Relaxed surfaces of AlVFeOs (F-43m)

Miller indices refer to the conventional cell with roughly a = 5.9 Å. A slab's termination, or an adsorbate's site, needn't be the most stable one. Unless it was free, the lattice is the bulk crystal's, which may come from another functional.

A (110) slab (7 Al, 7 Fe, 7 Os and 7 V atoms), relaxed in r2SCAN:
28
Lattice="4.1399 0 0 0 5.8547 0 0 0 26.9798" pbc="T T F"
Al 0 0.044 7.102
Os 2.07 4.426 7.343
Fe 2.07 1.424 7.423
V 0 2.933 7.381
V 2.07 0.004 9.298
Os 0 1.451 9.35
Fe 0 4.38 9.328
Al 2.07 2.936 9.365
Fe 2.07 1.459 11.43
V 0 2.917 11.415
Os 2.07 4.385 11.426
Al 0 5.845 11.424
Os 0 1.461 13.49
Al 2.07 2.926 13.49
Fe 0 4.389 13.49
V 2.07 5.853 13.49
Fe 2.07 1.459 15.55
V 0 2.917 15.565
Os 2.07 4.385 15.554
Al 0 5.845 15.555
Os 0 1.451 17.63
Al 2.07 2.936 17.615
V 2.07 0.004 17.681
Fe 0 4.38 17.652
Fe 2.07 1.424 19.556
V 0 2.933 19.599
Os 2.07 4.426 19.637
Al 0 0.044 19.878

A (111) slab (10 Al, 10 Fe, 10 Os and 10 V atoms), relaxed in r2SCAN with the first 22 atoms held:
40
Lattice="4.1399 0 0 0 7.1706 0 0 0 31.4612" pbc="T T F"
Al 0 2.39 11.505
Al 2.07 5.975 11.505
Os 2.07 1.195 12.35
Os 0 4.78 12.35
V 0 0 13.195
V 2.07 3.585 13.195
Fe 0 2.39 14.04
Fe 2.07 5.975 14.04
Al 2.07 1.195 14.886
Al 0 4.78 14.886
Os 0 0 15.731
Os 2.07 3.585 15.731
V 0 2.39 16.576
V 2.07 5.975 16.576
Fe 2.07 1.195 17.421
Fe 0 4.78 17.421
Al 0 0 18.266
Al 2.07 3.585 18.266
Os 0 2.39 19.111
Os 2.07 5.975 19.111
V 2.07 1.195 19.956
V 0 4.78 19.956
Fe 0 4.771 7.718
Al 2.07 3.418 8.044
Al 0 0.07 8.15
Os 2.07 5.921 8.932
Os 0 2.41 9.008
V 2.07 1.15 9.735
V 0 4.821 9.851
Fe 2.07 3.584 10.704
Fe 0 7.169 10.706
Fe 2.07 3.593 20.779
Fe 0 7.162 20.863
Al 0 2.367 21.594
Al 2.07 5.953 21.747
Os 2.07 1.178 22.53
Os 0 4.745 22.483
V 2.07 3.52 23.176
V 0 7.108 23.166
Fe 0 2.671 23.92

A (331) slab (8 Al, 8 Fe, 8 Os and 8 V atoms), relaxed in r2SCAN with the first 12 atoms held:
32
Lattice="4.1399 0 0 2.07 9.0228 0 0 0 24.9696" pbc="T T F"
Os 2.07 5.224 10.638
V 4.14 3.799 10.974
Fe 2.07 2.374 11.31
Al 4.14 0.95 11.645
Os 4.14 8.548 11.981
V 2.07 7.123 12.317
Fe 4.14 5.699 12.653
Al 2.07 4.274 12.988
Os 4.14 2.849 13.324
V 2.07 1.425 13.66
Fe 0 0 13.996
Al 4.14 7.598 14.332
Al 2.07 8.914 7.505
Fe 2.07 1.154 7.587
Os 4.14 7.592 8.031
V 2.07 6.22 8.394
Fe 4.14 4.76 8.795
Al 2.07 3.36 8.857
Os 4.14 1.913 9.265
V 2.07 0.518 9.602
Fe 2.07 8.025 9.978
Al 4.14 6.656 10.334
Os 2.07 6.177 14.665
V 4.14 4.795 14.968
Fe 2.07 3.346 15.368
Al 4.14 1.873 15.752
Os 2.07 0.473 16.018
V 2.07 8.078 16.282
Fe 4.14 6.615 16.566
Os 4.14 3.97 17.195
Al 2.07 5.46 17.245
V 2.07 2.624 17.446

A (311) slab (14 Al, 14 Fe, 14 Os and 14 V atoms), relaxed in r2SCAN with the first 22 atoms held:
56
Lattice="7.1706 0 0 2.3902 7.9274 0 0 0 26.9169" pbc="T T F"
Al 0 0 11.252
Al 1.195 3.964 11.252
Fe 4.78 0.721 11.693
Fe 5.975 4.684 11.693
V 2.39 1.441 12.135
V 3.585 5.405 12.135
Os 7.171 2.162 12.576
Os 8.366 6.126 12.576
Al 4.78 2.883 13.017
Al 5.975 6.846 13.017
Fe 2.39 3.603 13.458
Fe 3.585 7.567 13.458
V 5.975 0.36 13.9
V 7.171 4.324 13.9
Os 3.585 1.081 14.341
Os 4.78 5.045 14.341
Al 1.195 1.802 14.782
Al 2.39 5.765 14.782
Fe 5.975 2.522 15.224
Fe 7.171 6.486 15.224
V 3.585 3.243 15.665
V 4.78 7.207 15.665
Os 3.731 5.347 7.521
Al 8.51 6.09 7.616
Al 7.258 2.112 7.817
Fe 4.956 2.95 8.384
Fe 6.156 6.687 8.405
V 2.437 3.67 8.671
V 3.602 7.455 8.653
Os 6.003 0.333 9
Os 7.227 4.321 8.979
Al 3.564 1.091 9.315
Al 4.846 5.028 9.62
Fe 1.235 1.785 9.94
Fe 2.442 5.756 9.914
V 5.984 2.496 10.307
V 7.179 6.508 10.324
Os 3.573 3.213 10.822
Os 4.787 7.241 10.82
Os 1.228 3.985 16.098
Os 2.409 7.893 16.102
Al 4.779 0.697 16.523
Al 5.985 4.7 16.514
Fe 2.377 1.439 17.05
Fe 3.619 5.399 17.027
V 7.114 2.164 17.3
V 8.368 6.15 17.565
Os 4.719 2.872 17.91
Os 5.953 6.869 17.939
Al 2.356 3.763 18.452
Al 3.5 7.455 18.455
Fe 6.008 0.488 18.601
Fe 7.039 4.213 18.641
V 3.287 1.173 18.997
V 4.969 4.981 19.065
Os 0.798 1.942 19.385
